Relaxed surfaces of Ca2Ag14Pd3 (R-3m)

Miller indices refer to the conventional cell with roughly a = 9.4 Å, c = 13.9 Å. A slab's termination, or an adsorbate's site, needn't be the most stable one. Unless it was free, the lattice is the bulk crystal's, which may come from another functional.

A (10-11) slab (56 Ag, 8 Ca and 12 Pd atoms), relaxed in r2SCAN:
76
Lattice="7.1771 0 0 1.8735 14.2314 0 0 0 29.1562" pbc="T T F"
Pd 1.18 7.362 7.734
Ag 5.572 1.511 8.593
Ag 2.365 5.154 8.587
Ag 6.329 8.818 8.605
Ag 3.178 12.423 8.611
Ag 2.798 0.544 8.901
Ag 0.953 2.618 8.944
Ca 6.245 5.492 8.927
Ag 3.654 7.692 8.929
Ag 1.811 9.818 8.877
Ca 7.003 12.439 9.084
Ag 3.66 3.119 9.894
Ag 4.484 10.322 9.957
Ag 0.094 0.085 10.353
Ag 1.039 7.195 10.457
Pd 4.547 0.774 10.997
Ag 6.243 2.967 11.019
Pd 1.438 4.347 11.017
Ag 3.802 5.738 11.016
Pd 5.431 7.93 11.017
Pd 2.255 11.523 10.997
Ag 7.131 10.064 11.071
Ag 4.628 12.933 11.07
Ag 1.894 1.638 11.771
Ag 2.826 8.799 11.793
Ag 6.406 5.59 12.139
Ag 7.275 12.701 12.222
Ag 1.907 6.045 13.139
Ag 6.226 1.092 13.155
Ag 7.183 8.17 13.16
Ag 2.788 13.155 13.177
Ca 3.938 3.471 13.398
Ca 4.896 10.57 13.417
Ag 3.599 0.064 13.504
Ag 0.507 3.587 13.499
Ag 4.567 7.113 13.5
Ag 1.434 10.688 13.506
Pd 1.382 1.238 14.583
Pd 2.365 8.343 14.573
Ag 6.357 2.468 15.656
Ag 3.24 5.993 15.657
Ag 7.325 9.516 15.652
Ag 4.187 13.124 15.651
Ca 7.901 13.241 15.739
Ca 6.986 6.109 15.758
Ag 3.741 1.41 15.996
Ag 1.84 3.536 16.017
Ag 4.698 8.488 16.001
Ag 2.833 10.656 15.98
Ag 5.523 11.111 16.934
Ag 4.518 3.991 17.017
Ag 0.921 0.781 17.363
Ag 1.853 7.943 17.386
Pd 5.494 1.65 18.139
Ag 7.122 3.842 18.14
Pd 2.309 5.233 18.139
Ag 4.681 6.613 18.137
Ag 8.17 10.878 18.086
Ag 5.666 13.747 18.085
Pd 6.377 8.806 18.159
Pd 3.366 12.289 18.159
Ag 2.708 2.386 18.699
Ag 3.653 9.495 18.803
Ag 8.313 13.49 19.2
Ag 7.264 6.462 19.263
Ca 5.795 11.373 20.073
Ag 7.27 1.888 20.227
Ca 4.679 4.088 20.229
Ag 2.794 6.962 20.212
Ag 8.126 9.036 20.255
Ag 3.81 13.994 20.279
Ag 2.442 11.389 20.546
Ag 4.595 0.762 20.551
Ag 1.382 4.427 20.569
Ag 5.352 8.069 20.563
Pd 2.567 2.218 21.422

A (10-11) slab (28 Ag, 4 Ca and 6 Pd atoms), relaxed in r2SCAN with the first 13 atoms held:
38
Lattice="7.1771 0 0 -0.9368 7.1157 0 0 0 28.0822" pbc="T T F"
Ag 0.939 1.069 12.095
Ag 5.304 6.045 12.095
Ca 3.262 3.433 12.296
Ag 3.56 0.016 12.43
Ag 6.689 3.584 12.43
Pd 5.772 1.232 13.504
Ag 0.807 2.449 14.578
Ag 3.918 5.996 14.578
Ca 0.168 6.147 14.712
Ag 3.427 1.396 14.913
Ag 5.304 3.535 14.913
Ag 2.623 3.994 15.954
Ag 6.207 0.851 16.333
Ag 1.636 1.555 7.539
Ag 4.912 5.291 7.539
Ag 4.414 0.57 7.849
Ag 6.251 2.665 7.849
Ca 1.091 5.338 8
Ag 3.562 3.17 8.824
Ag 7.086 0.08 9.259
Pd 2.655 0.796 9.934
Pd 5.797 4.379 9.934
Ag 0.947 2.938 9.98
Ag 3.451 5.793 9.98
Ag 5.306 1.641 10.695
Ag 0.803 5.59 11.104
Ag -0.004 3.817 17.047
Ag 2.455 6.622 17.047
Pd 1.685 1.669 17.063
Pd 4.806 5.228 17.063
Ag 4.422 2.416 17.676
Ag -0.166 6.44 18.125
Ag -0.077 1.931 19.183
Ca 2.452 4.144 19.172
Ag 4.316 6.94 19.183
Ag 2.591 0.827 19.493
Ag 5.759 4.439 19.493
Pd 4.628 2.235 20.403

A (0001) slab (42 Ag, 6 Ca and 9 Pd atoms), relaxed in r2SCAN with the first 19 atoms held:
57
Lattice="9.4644 0 0 -4.7322 8.1964 0 0 0 27.6463" pbc="T T F"
Ag 3.309 0.268 12.223
Ag 6.155 0.268 12.223
Ag 1.887 2.732 12.223
Ag 7.578 2.732 12.223
Ag 3.309 5.196 12.223
Ag 6.155 5.196 12.223
Ca 0 5.464 12.163
Ca 0 0 12.283
Ag 4.732 2.732 13.616
Ag 0 2.74 14.351
Ag -2.359 6.826 14.351
Ag 2.359 6.826 14.351
Pd 2.366 1.366 14.55
Pd 7.098 1.366 14.55
Pd 4.732 5.464 14.55
Ag -2.359 4.102 14.748
Ag 2.359 4.102 14.748
Ag 0 8.188 14.748
Ag 0 0 15.483
Ag -1.404 2.975 7.58
Ag 1.404 2.975 7.58
Ag -2.858 5.493 7.58
Ag 2.858 5.493 7.58
Ag -1.454 7.925 7.58
Ag 1.454 7.925 7.58
Ca 4.732 2.732 7.946
Ca 0 0 8.037
Ag 0 5.464 8.694
Ag 2.351 1.358 9.734
Ag 7.113 1.358 9.734
Ag 4.732 5.481 9.734
Pd 4.732 0.001 9.861
Pd 2.367 4.097 9.861
Pd 7.097 4.097 9.861
Ag 0 2.748 10.101
Ag -2.353 6.822 10.101
Ag 2.353 6.822 10.101
Ag 4.732 2.732 10.902
Ag -1.409 2.459 16.864
Ag 1.409 2.459 16.864
Ca 4.732 2.732 16.862
Ca 0 5.464 16.929
Ag -3.307 5.747 16.864
Ag 3.307 5.747 16.864
Ag -1.898 8.187 16.864
Ag 1.898 8.187 16.864
Ag 0 0 18.364
Ag -2.361 4.101 18.981
Ag 2.361 4.101 18.981
Ag 0 8.19 18.981
Pd 0 2.798 19.182
Pd -2.309 6.797 19.182
Pd 2.309 6.797 19.182
Ag 2.355 1.36 19.274
Ag 7.109 1.36 19.274
Ag 4.732 5.477 19.274
Ag 0 5.464 19.907

A (11-20) slab (42 Ag, 6 Ca and 9 Pd atoms), relaxed in r2SCAN with the first 19 atoms held:
57
Lattice="7.1771 0 0 1.8735 10.6281 0 0 0 27.7938" pbc="T T F"
Ag 5.301 1.598 12.242
Ag 3.75 9.03 12.242
Ag 0.937 5.314 12.706
Ag 2.68 1.034 13.192
Pd 0.468 2.657 13.186
Ag 5.433 4.28 13.179
Ag 3.617 6.348 13.179
Pd 1.405 7.971 13.186
Ag 6.37 9.594 13.192
Ag 0 0 13.665
Ag 2.813 3.716 14.129
Ag 6.238 6.912 14.129
Ag 1.386 1.615 15.552
Ca 5.136 1.817 15.552
Ag 7.211 4.253 15.552
Pd 4.525 5.314 15.552
Ag 1.84 6.375 15.552
Ca 3.915 8.811 15.552
Ag 7.665 9.013 15.552
Ag 3.004 3.581 7.816
Ag 6.047 7.047 7.816
Ag 0 0 8.34
Ag 5.549 4.385 8.387
Ag 3.502 6.243 8.387
Ag 2.604 0.95 8.451
Ag 6.446 9.678 8.451
Pd 0.558 2.661 8.601
Pd 8.493 7.967 8.601
Ag 0.937 5.314 8.891
Ag 5.186 1.75 9.278
Ag 3.864 8.878 9.278
Pd 3.589 0 10.805
Ag 6.685 3.713 10.829
Ag 2.365 6.915 10.829
Ag 0.911 1.046 10.888
Ca 2.905 3.487 10.854
Ca 6.146 7.141 10.854
Ag 8.14 9.582 10.888
Ag 2.773 3.755 16.921
Ag 6.278 6.873 16.921
Ag 0 0 17.393
Ag 2.731 1.045 17.888
Pd 7.643 2.663 17.917
Pd 1.408 7.966 17.917
Ag 6.319 9.583 17.888
Ag 5.41 4.257 17.978
Ag 3.641 6.371 17.978
Ag 0.937 5.314 18.443
Ag 5.379 1.545 19.023
Ag 3.672 9.083 19.023
Ca 2.999 3.413 19.96
Ca 6.051 7.215 19.96
Ag 0.954 1.026 20.125
Ag 8.097 9.603 20.125
Pd 3.589 0 20.324
Ag 6.806 3.651 20.318
Ag 2.245 6.977 20.318

A (01-12) slab (56 Ag, 8 Ca and 12 Pd atoms), relaxed in r2SCAN:
76
Lattice="7.1771 0 0 0 18.9288 0 0 0 25.6481" pbc="T T F"
Ag 6.941 12.219 7.532
Ag 7.144 16.227 7.545
Pd 3.831 9.48 7.944
Ag 6.601 0 8.617
Ag 4.562 1.976 8.61
Ag 6.466 9.447 8.608
Ag 4.538 16.938 8.566
Ag 4.418 7.023 8.666
Ag 4.348 11.952 8.661
Ag 1.792 10.906 9.002
Ag 5.717 14.297 9.039
Ag 5.641 4.629 9.126
Ag 1.851 8.051 9.083
Ag 1.946 17.503 9.135
Ag 1.985 1.358 9.202
Ca 1.958 4.752 9.517
Ca 1.918 14.172 9.464
Pd 6.798 2.392 10.082
Pd 6.749 6.99 10.081
Pd 6.689 11.892 10.155
Pd 6.741 16.561 10.157
Ca 4.205 9.473 10.889
Ag 4.316 3.224 11.138
Ag 4.293 15.687 11.116
Ca 4.262 18.918 11.132
Ag 0.413 9.449 11.209
Ag 0.389 0.014 11.295
Ag 4.423 6.075 11.289
Ag 4.403 12.866 11.293
Ag 1.714 2.344 11.839
Ag 7.11 4.712 11.751
Ag 1.739 7.101 11.792
Ag 1.741 11.819 11.789
Ag 7.109 14.212 11.751
Ag 1.715 16.6 11.843
Ag 6.24 2.031 12.824
Pd 2.652 4.705 12.824
Ag 6.24 7.558 12.824
Ag 6.24 11.358 12.824
Pd 2.652 14.232 12.824
Ag 6.24 16.9 12.824
Ag 3.59 2.344 13.809
Ag 3.588 16.6 13.805
Ag 5.37 4.712 13.898
Ag 3.565 7.101 13.857
Ag 3.562 11.819 13.859
Ag 5.372 14.212 13.897
Ag 4.915 0.014 14.353
Ag 0.88 6.075 14.359
Ag 4.89 9.449 14.439
Ag 0.901 12.866 14.355
Ag 0.988 3.224 14.51
Ag 1.01 15.687 14.532
Ca 1.041 18.918 14.516
Ca 1.099 9.473 14.759
Pd 5.791 11.892 15.493
Pd 5.74 16.561 15.491
Pd 5.683 2.392 15.566
Pd 5.732 6.99 15.567
Ca 3.345 4.752 16.131
Ca 3.385 14.172 16.184
Ag 3.319 1.358 16.447
Ag 6.839 4.629 16.522
Ag 3.358 17.503 16.513
Ag 3.453 8.051 16.565
Ag 3.511 10.906 16.646
Ag 6.763 14.297 16.609
Ag 5.88 0 17.031
Ag 0.742 1.976 17.038
Ag 0.886 7.023 16.982
Ag 6.015 9.447 17.04
Ag 0.955 11.952 16.987
Ag 0.766 16.938 17.082
Pd 1.472 9.48 17.704
Ag 5.54 12.219 18.116
Ag 5.337 16.227 18.103

A (10-10) slab (56 Ag, 8 Ca and 12 Pd atoms), relaxed in r2SCAN:
76
Lattice="9.4644 0 0 0 13.9596 0 0 0 25.9565" pbc="T T F"
Ag 2.564 6.681 7.587
Ag 6.895 6.725 7.57
Pd 2.733 11.809 7.722
Ag 2.069 9.318 8.736
Ag 0.031 11.369 8.742
Ag 1.388 13.919 8.709
Ag 0.004 7.247 8.78
Ag 7.461 9.332 8.757
Ag 8.015 13.877 8.839
Ag 4.722 7.875 8.956
Pd 9.441 2.225 9.086
Ag 1.38 4.617 9.149
Ag 8.06 4.63 9.112
Ag 4.767 10.593 9.053
Ca 4.589 13.692 9.128
Ca 4.704 4.762 9.211
Ag 6.981 2.18 10.115
Ag 2.414 2.142 10.174
Pd 2.341 6.99 10.224
Pd 7.102 6.985 10.2
Ag 7.136 11.705 10.195
Ag 2.273 11.757 10.338
Ag 3.285 9.293 11.406
Ag 6.159 9.291 11.365
Ca 9.462 9.271 11.509
Ca 0.025 0.158 11.616
Ag 4.711 2.523 11.602
Ag 9.454 3.311 11.648
Ag 6.664 4.65 11.585
Ag 2.751 4.658 11.638
Ag 9.459 6.09 11.551
Pd 4.732 11.646 11.641
Ag 4.718 6.767 11.672
Ag 6.217 13.95 11.78
Ag 3.314 0.006 11.931
Ag 7.109 7.158 12.931
Pd 2.353 2.334 13.002
Pd 7.085 2.319 12.955
Ag 2.348 7.161 12.981
Ag 2.377 11.455 13.026
Ag 7.08 11.452 12.976
Ag 8.046 4.647 14.026
Ag 1.484 4.663 14.176
Ag 4.721 1.342 14.308
Ca 4.757 4.496 14.34
Pd 0 6.967 14.315
Ag 9.45 11.846 14.284
Ag 7.483 13.955 14.318
Ag 1.932 0.003 14.371
Ag 9.443 2.13 14.354
Ca 4.73 9.342 14.447
Ag 4.727 12.522 14.405
Ag 1.427 9.322 14.592
Ag 8.017 9.32 14.551
Ag 7.006 6.856 15.619
Pd 7.074 11.623 15.733
Ag 2.249 2.473 15.841
Ag 7.146 2.511 15.782
Ag 2.404 6.908 15.761
Pd 2.37 11.628 15.757
Ca 9.437 13.85 16.745
Ag 3.328 0.023 16.844
Ag 6.113 0.037 16.807
Ca 9.321 4.921 16.829
Pd 4.709 2.428 16.87
Ag 0.035 8.02 16.903
Ag 9.454 10.738 17
Ag 3.283 4.736 17.117
Ag 6.12 4.694 17.247
Ag 4.764 7.243 17.214
Ag 2.729 9.281 17.2
Ag 6.801 9.295 17.221
Ag 4.736 11.366 17.177
Pd 7.465 6.803 18.235
Ag 2.162 11.888 18.386
Ag 7.296 11.932 18.37

A (01-11) slab (70 Ag, 10 Ca and 15 Pd atoms), relaxed in r2SCAN with the first 26 atoms held:
95
Lattice="9.4644 0 0 -4.7322 16.188 0 0 0 26.6927" pbc="T T F"
Ag -1.423 6.506 11.275
Ag 1.423 6.506 11.275
Ag 0 13.239 11.749
Ag 4.732 13.877 12.115
Pd 0 8.648 12.222
Ag 4.732 3.42 12.33
Ag 0 4.057 12.695
Ag -1.423 10.79 13.169
Ag 1.423 10.79 13.169
Ag 2.373 2.387 13.303
Ag 7.091 2.387 13.303
Ag 2.846 5.259 13.4
Ag 6.619 5.259 13.4
Ca 4.732 10.706 13.43
Pd -2.366 13.353 13.4
Pd 2.366 13.353 13.4
Ca 0 15.999 13.37
Ag -2.373 8.13 13.497
Ag 2.373 8.13 13.497
Ag -3.309 15.915 13.631
Ag 3.309 15.915 13.631
Ag 0 6.46 14.105
Ag 4.732 7.098 14.471
Pd 0 1.869 14.578
Ag 0 12.828 14.686
Ag 4.732 13.466 15.051
Pd 4.732 6.008 7.902
Ag 0 0.977 7.996
Ag 4.732 1.322 8.229
Ag 3.271 8.172 8.499
Ag 6.194 8.172 8.499
Ag 2.146 2.66 8.573
Ag 7.318 2.66 8.573
Ag -2.371 15.971 8.586
Ag 2.371 15.971 8.586
Pd -2.136 10.642 8.704
Pd 2.136 10.642 8.704
Ag 2.302 5.552 8.8
Ag 7.162 5.552 8.8
Ca 4.732 13.652 8.947
Ca 0 8.258 8.97
Ag -1.414 13.253 8.954
Ag 1.414 13.253 8.954
Ag 4.732 3.768 9.443
Ag 0 4.323 9.662
Ag 4.732 10.324 9.678
Pd 0 15.379 9.938
Ag 0 10.893 10.416
Ag 3.302 1.361 10.851
Ag 6.162 1.361 10.851
Ca 4.732 6.563 10.901
Pd 2.342 3.93 11.022
Pd 7.122 3.93 11.022
Ag -2.452 9.201 10.979
Ag 2.452 9.201 10.979
Ag -2.864 12.023 11.003
Ag 2.864 12.023 11.003
Ca 0 1.337 11.056
Ag -2.391 14.895 11.132
Ag 2.391 14.895 11.132
Ag 1.414 4.025 15.531
Ag 8.051 4.025 15.531
Ca 4.732 3.881 15.677
Ca 0 9.146 15.749
Ag -2.341 11.812 15.673
Ag 2.341 11.812 15.673
Ag 2.458 1.312 15.805
Ag 7.006 1.312 15.805
Pd 2.322 6.595 15.778
Pd 7.143 6.595 15.778
Ag -1.876 14.678 15.799
Ag 1.876 14.678 15.799
Ag 3.301 9.16 15.942
Ag 6.163 9.16 15.942
Ag 4.732 15.809 16.394
Pd 4.732 11.333 16.873
Ag 4.732 0.178 17.104
Ag 0 6.088 17.199
Ag 4.732 6.69 17.322
Ca 0 2.263 17.804
Ca 0 13.027 17.84
Ag -3.318 13.469 17.852
Ag 3.318 13.469 17.852
Ag 2.55 4.972 17.959
Ag 6.914 4.972 17.959
Pd -2.587 16.093 18.095
Pd 2.587 16.093 18.095
Ag 3.333 2.39 18.224
Ag 6.132 2.39 18.224
Ag -2.139 7.844 18.218
Ag 2.139 7.844 18.218
Ag -2.368 10.727 18.216
Ag 2.368 10.727 18.216
Ag 4.732 9.153 18.535
Ag 0 9.537 18.808

A (02-21) slab (42 Ag, 6 Ca and 9 Pd atoms), relaxed in r2SCAN with the first 19 atoms held:
57
Lattice="9.4644 0 0 -4.7322 9.6992 0 0 0 26.1261" pbc="T T F"
Ca 4.732 8.103 11.442
Ag -1.423 8.084 11.716
Ag 1.423 8.084 11.716
Pd 4.732 0.693 12.114
Pd -2.366 5.543 12.114
Pd 2.366 5.543 12.114
Ag 3.309 3.001 12.513
Ag 6.155 3.001 12.513
Ca 0 2.983 12.787
Ag 2.359 0.5 13.477
Ag 7.105 0.5 13.477
Ag 4.732 5.346 13.489
Ag 0 6.054 13.688
Ag -2.846 7.39 14.081
Ag 2.846 7.39 14.081
Ag 0 8.727 14.473
Ag 2.373 4.581 14.684
Ag 7.091 4.581 14.684
Ag 4.732 9.434 14.672
Ca 0 4.091 7.823
Ag 3.354 4.409 7.948
Ag 6.11 4.409 7.948
Pd 2.454 1.858 8.209
Pd 7.01 1.858 8.209
Pd 4.732 6.761 8.41
Ag -3.251 9.009 8.626
Ag 3.251 9.009 8.626
Ca 0 9.141 9.09
Ag 0 1.565 9.46
Ag -2.274 6.528 9.46
Ag 2.274 6.528 9.46
Ag 4.732 2.424 9.756
Ag 1.878 3.673 10.173
Ag 7.587 3.673 10.173
Ag 4.732 5.064 10.596
Ag 0 5.733 10.739
Ag 2.338 0.911 10.771
Ag 7.126 0.911 10.771
Ca 4.732 2.036 15.42
Ag 1.442 2.075 15.603
Ag 8.022 2.075 15.603
Pd 0 4.395 15.96
Pd -2.318 9.233 16.053
Pd 2.318 9.233 16.053
Ag -1.419 6.675 16.498
Ag 1.419 6.675 16.498
Ca 4.732 6.5 16.569
Ag 2.381 4.138 17.429
Ag 7.084 4.138 17.429
Ag 0 9.134 17.535
Ag 4.732 9.695 17.531
Ag 2.582 1.349 18.128
Ag 6.883 1.349 18.128
Ag 0 2.689 18.105
Ag 4.732 3.098 18.307
Ag -2.572 8.218 18.523
Ag 2.572 8.218 18.523

A (12-32) slab (56 Ag, 8 Ca and 12 Pd atoms), relaxed in r2SCAN with the first 30 atoms held:
76
Lattice="10.792 0 0 1.246 11.8124 0 0 0 26.0727" pbc="T T F"
Ag 2.494 11.681 10.897
Ag 6.597 4.214 11.184
Ag 1.484 7.154 11.179
Ag 6.88 7.165 11.17
Ag 1.831 4.44 11.488
Ag 4.148 6.203 11.47
Ca 8.077 10.421 11.587
Ag 10.792 2.28 11.748
Pd 2.698 1.896 12.035
Pd 8.094 1.896 12.035
Ag 5.396 1.512 12.322
Ca 9.357 5.183 12.483
Ag 2.494 9.401 12.599
Ag 4.811 11.164 12.582
Ag 10.554 8.439 12.9
Ag 5.158 8.45 12.891
Ag 10.837 11.39 12.886
Ag 4.148 3.923 13.173
Pd 6.019 5.906 13.451
Ag 7.89 7.889 13.728
Ag 1.201 0.422 14.016
Ag 1.484 3.373 14.002
Ag 6.88 3.362 14.01
Ag 7.227 0.649 14.32
Ag 9.544 2.412 14.302
Ca 2.681 6.629 14.419
Ag 6.642 10.301 14.58
Pd 3.944 9.917 14.867
Pd 9.34 9.917 14.867
Ag 1.246 9.532 15.153
Ag 4.064 11.502 7.706
Pd 4.506 1.816 7.943
Ag 6.455 3.695 8.344
Ag 1.54 10.755 8.325
Ag 6.811 10.993 8.253
Ag 0.988 7.94 8.534
Ag 7.247 8.336 8.724
Ag 9.445 10.097 8.674
Ca 1.618 2.389 8.969
Ag 5.394 6.166 8.951
Pd 2.7 5.772 9.153
Pd 8.101 5.685 9.28
Ag 10.804 5.296 9.462
Ag 6.688 1.32 9.701
Ag 8.982 3.193 9.739
Ca 3.936 8.95 9.717
Ag 9.373 0.468 10.028
Ag 3.985 0.396 10.13
Ag 4.174 3.518 10.089
Ag 9.529 7.724 10.345
Pd 11.362 9.725 10.628
Ca 3.918 1.357 15.352
Ag 7.888 5.621 15.435
Ag 10.2 7.337 15.385
Ag 5.166 4.649 15.714
Ag 10.527 4.655 15.689
Ag 5.414 7.622 15.689
Ag 9.504 0.146 16.051
Pd 0.659 2.084 16.259
Ag 2.49 4.108 16.534
Ag 7.835 8.359 16.778
Ag 8.093 11.279 16.888
Ag 2.724 11.36 16.919
Ca 7.974 2.904 17.128
Ag 3.001 8.62 17.121
Ag 5.451 10.212 17.182
Pd 3.903 6.173 17.532
Ag 1.206 6.483 17.453
Pd 9.308 6.116 17.735
Ca 10.573 9.298 17.786
Ag 6.582 5.903 17.882
Ag 5 0.886 18.239
Ag 4.77 3.6 18.2
Ag 2.437 1.897 18.321
Ag 10.942 3.882 18.338
Ag 10.435 1.065 18.521

A (21-31) slab (56 Ag, 8 Ca and 12 Pd atoms), relaxed in r2SCAN with the first 30 atoms held:
76
Lattice="7.1771 0 0 2.8103 16.6297 0 0 0 27.8736" pbc="T T F"
Pd 4.525 3.748 11.587
Pd 2.342 12.063 11.587
Ag 1.84 4.765 11.889
Ag 2.81 14.746 11.884
Ag 7.307 13.62 12.042
Ag 2.813 1.811 12.496
Ca 3.915 7.1 12.582
Ag 7.665 7.294 12.64
Ag 5.491 15.603 12.631
Ag 4.686 12.81 12.793
Pd 0.468 0.527 13.099
Ag 6.238 4.875 13.406
Ag 5.433 2.081 13.568
Ag 3.259 10.39 13.559
Ca 7.009 10.584 13.616
Ag 8.111 15.873 13.702
Ag 3.617 4.064 14.156
Ag 0.937 2.938 14.315
Ag 9.084 12.92 14.31
Pd 1.405 5.622 14.611
Pd 6.399 13.937 14.611
Ag 1.874 8.305 14.908
Ag 3.714 14.953 14.913
Ag 6.37 7.179 15.066
Ag 4.686 12 15.521
Ca 2.978 0.659 15.607
Ag 6.728 0.853 15.664
Ag 4.554 9.162 15.655
Ag 3.75 6.369 15.817
Pd 2.342 10.716 16.124
Ag 2.139 6.749 7.537
Ca 6.056 6.97 8
Ag 8.116 9.218 8.462
Pd 5.47 10.176 8.528
Pd 7.441 1.769 8.796
Ag 0.882 4.488 8.865
Ag 5.411 3.469 9.024
Ag 2.856 11.174 8.996
Ag 3.647 8.356 9.352
Ag 3.596 5.459 9.586
Ag 8.68 13.718 9.594
Ag 2.742 2.613 9.774
Ca 4.886 13.458 9.824
Pd 1.369 6.948 10.075
Ag 7.235 11.348 10.223
Ag 1.475 0.15 10.501
Ag 6.325 8.549 10.616
Ca 5.262 0.497 10.654
Ag 6.237 5.664 10.724
Ag 4.591 10.524 11.143
Ag 7.231 2.755 11.333
Ag 1.868 9.367 11.336
Ag 2.354 3.944 16.578
Ca 6.134 4.172 16.583
Ag 7.317 12.258 16.595
Ag 8.028 15.116 16.565
Ag 7.186 9.41 16.728
Ag 5.409 14.145 17.202
Ag 8.121 6.523 17.269
Ag 2.767 13.159 17.331
Pd 3.351 15.84 17.546
Pd 5.431 7.514 17.66
Ag 2.75 8.536 17.89
Ag 0.901 1.873 17.983
Ag 5.508 0.834 18.159
Ca 4.843 10.804 18.345
Ag 5.79 16.511 18.542
Ag 3.864 5.393 18.645
Ag 3.453 2.609 18.74
Ag 8.643 10.946 18.699
Pd 1.269 4.373 19.001
Ag 5.995 3.281 19.456
Ag 7.134 8.746 19.475
Ag 6.418 6.007 19.707
Ag 1.911 6.863 20.001
Ag 4.434 8.007 20.103

A (11-23) slab (56 Ag, 8 Ca and 12 Pd atoms), relaxed in r2SCAN with the first 26 atoms held:
76
Lattice="7.1771 0 0 -0.9368 15.1586 0 0 0 27.4447" pbc="T T F"
Ag 5.304 9.925 11.972
Ag 4.4 12.961 11.968
Ag 0.003 14.482 11.972
Ag 3.427 4.498 12.297
Ag 0.807 5.586 12.492
Pd 5.772 0.578 12.633
Ag 2.623 10.73 12.775
Ag 0.003 11.817 12.969
Ag 3.427 1.833 13.295
Ag 6.207 3.354 13.299
Ag 5.304 6.391 13.295
Ag 3.918 8.724 14.146
Ag 0.807 1.141 14.155
Ca 2.325 13.816 14.25
Pd 1.715 3.726 14.292
Ca 0.168 8.795 14.335
Pd 4.835 11.305 14.292
Ag 2.623 6.311 14.429
Ag 5.753 13.886 14.439
Ag 5.304 1.061 15.29
Ag 4.4 4.098 15.286
Ag 0.003 5.618 15.29
Ag 2.491 10.793 15.615
Ag -0.13 11.88 15.81
Pd 4.835 6.873 15.951
Ag 2.623 1.866 16.093
Ag 4.769 11.367 7.566
Ag 1.661 3.713 7.708
Pd 5.789 13.854 7.682
Ag 0.33 1.342 7.888
Pd 2.851 6.337 7.91
Ag 3.542 8.905 7.87
Ca 1.019 11.334 8.018
Ca 3.992 1.296 8.092
Ag 6.177 3.684 8.575
Ag 0.951 8.164 8.597
Ag 5.512 6.679 8.651
Ag 3.395 13.387 8.912
Ag 0.795 14.465 9.129
Pd 5.839 9.474 9.215
Ag 3.596 4.356 9.472
Ag 0.938 5.559 9.658
Ag 6.218 0.016 9.998
Ag 3.478 10.727 10.008
Ag 6.161 12.228 10
Ca 3.315 7.468 10.788
Ag 4.889 2.417 10.858
Ag 0.81 9.984 10.862
Pd 1.698 12.583 10.932
Ca 1.07 2.524 10.957
Pd 5.788 5.004 10.965
Ag 3.538 0.014 11.111
Ag 6.674 7.607 11.113
Ag -0.001 2.939 16.305
Ag 2.513 8.139 16.625
Ag 5.244 9.644 16.605
Ag 4.383 12.635 16.647
Ca 2.325 4.932 17.442
Ag 2.952 14.99 17.381
Ag -0.111 7.425 17.5
Pd 4.782 2.474 17.601
Pd 0.75 10.011 17.575
Ca -0.926 15.064 17.646
Ag 5.806 4.995 17.768
Ag 1.726 12.564 17.788
Ag 3.511 10.514 18.623
Ag 6.277 11.97 18.65
Ag 4.33 7.244 18.659
Ag 2.381 1.965 18.926
Ag 6.984 2.772 19.179
Pd 4.027 13.352 19.259
Ag 1.832 8.264 19.353
Ag 6.038 9.288 19.398
Ag 4.322 3.87 19.847
Ag 1.479 14.458 19.758
Ag 4.873 0.903 19.854

A (10-14) slab (56 Ag, 8 Ca and 12 Pd atoms), relaxed in r2SCAN with the first 27 atoms held:
76
Lattice="9.4644 0 0 0 11.8779 0 0 0 27.6291" pbc="T T F"
Ag 3.309 3.399 11.717
Ag 6.155 3.399 11.717
Ca 0 3.669 11.667
Ag 2.373 8.402 12.331
Ag 7.091 8.402 12.331
Ag 1.887 1.132 12.682
Ag 7.578 1.132 12.682
Pd 0 7.071 12.682
Ag 2.373 5.74 13.033
Ag 7.091 5.74 13.033
Ag 3.309 10.743 13.647
Ag 6.155 10.743 13.647
Ca 0 10.473 13.697
Ag 4.732 4.642 13.932
Ag 4.732 1.678 13.964
Pd 2.366 3.3 14.287
Pd 7.098 3.3 14.287
Ag 0 1.958 14.643
Ag 0 4.923 14.611
Ag 1.423 7.736 14.927
Ag 8.042 7.736 14.927
Ca 4.732 8.006 14.878
Ag 2.359 0.861 15.542
Ag 7.105 0.861 15.542
Ag 2.846 5.469 15.893
Ag 6.619 5.469 15.893
Pd 4.732 11.408 15.893
Ag 4.732 7.848 7.726
Ag 4.732 4.962 7.764
Pd 2.418 6.481 7.922
Pd 7.047 6.481 7.922
Ag 0 5.207 8.327
Ag 0 8.057 8.261
Ag 1.359 10.876 8.543
Ag 8.105 10.876 8.543
Ca 4.732 11.191 8.805
Ag 2.389 4.072 9.133
Ag 7.075 4.072 9.133
Pd 4.732 2.708 9.429
Ag 2.748 8.691 9.442
Ag 6.716 8.691 9.442
Ag 2.365 1.408 9.796
Ag 7.1 1.408 9.796
Ca 4.732 6.187 10.506
Ag 1.431 6.406 10.451
Ag 8.034 6.406 10.451
Ag 0 0.301 10.745
Ag 0 9.23 10.769
Pd 2.408 10.864 11.052
Pd 7.056 10.864 11.052
Ag 4.732 0.659 11.437
Ag 4.732 9.46 11.451
Ag 2.395 10.053 16.245
Ag 7.069 10.053 16.245
Ag 1.407 3.248 16.836
Ag 8.058 3.248 16.836
Ca 4.732 2.887 16.888
Ag 0 5.976 17.097
Ag 0 9.012 17.062
Pd 2.325 7.621 17.545
Pd 7.139 7.621 17.545
Ca 0 0.491 17.819
Ag 4.732 6.314 17.835
Ag 4.732 9.359 18.019
Ag 3.308 0.11 18.184
Ag 6.156 0.11 18.184
Ag 2.392 5.139 18.771
Ag 7.073 5.139 18.771
Pd 0 3.903 19.108
Ag 1.769 9.833 19.091
Ag 7.695 9.833 19.091
Ag 2.296 2.368 19.289
Ag 7.168 2.368 19.289
Ca 0 7.137 19.744
Ag 3.336 7.614 20.006
Ag 6.129 7.614 20.006
